Relaxed crystal structures

TaCo2 (Fd-3m), no spin, relaxed in r2SCAN:
{"group": "Fd-3m", "origin": 2, "cell": {"a": 6.664}, "sites": [["Ta", "8a", 0.125, 0.125, 0.125], ["Co", "16d", 0.5, 0.5, 0.5]]}

Ta6Co7 (R-3m), relaxed in r2SCAN:
{"group": "R-3m", "cell": {"a": 4.849, "c": 25.787}, "sites": [["Co", "3a", 0, 0, 0], ["Co", "18h", 0.8321, 0.1679, 0.2578], ["Ta", "6c", 0, 0, 0.1656], ["Ta", "6c", 0, 0, 0.3432], ["Ta", "6c", 0, 0, 0.4494]]}

TaCo3 (P63/mmc), relaxed in r2SCAN:
{"group": "P6_3/mmc", "cell": {"a": 5.128, "c": 8.323}, "sites": [["Ta", "2a", 0, 0, 0], ["Ta", "2c", "1/3", "2/3", 0.25], ["Co", "6g", 0.5, 0, 0], ["Co", "6h", 0.826, 0.652, 0.25]]}

TaCo3 (R-3m), relaxed in r2SCAN:
{"group": "R-3m", "cell": {"a": 5.128, "c": 24.958}, "sites": [["Ta", "6c", 0, 0, 0.1279], ["Ta", "6c", 0, 0, 0.2895], ["Co", "18h", 0.4915, 0.5085, 0.1245], ["Co", "18h", 0.5014, 0.4986, 0.2921]]}

TaCo8 (I4/mmm), relaxed in r2SCAN:
{"group": "I4/mmm", "cell": {"a": 7.601, "c": 3.547}, "sites": [["Ta", "2a", 0, 0, 0], ["Co", "8h", 0.3251, 0.3251, 0], ["Co", "8i", 0.342, 0, 0]]}

TaCo8 (I4/mmm), no spin, relaxed in r2SCAN:
{"group": "I4/mmm", "cell": {"a": 7.458, "c": 3.488}, "sites": [["Ta", "2a", 0, 0, 0], ["Co", "8h", 0.3273, 0.3273, 0], ["Co", "8i", 0.3392, 0, 0]]}
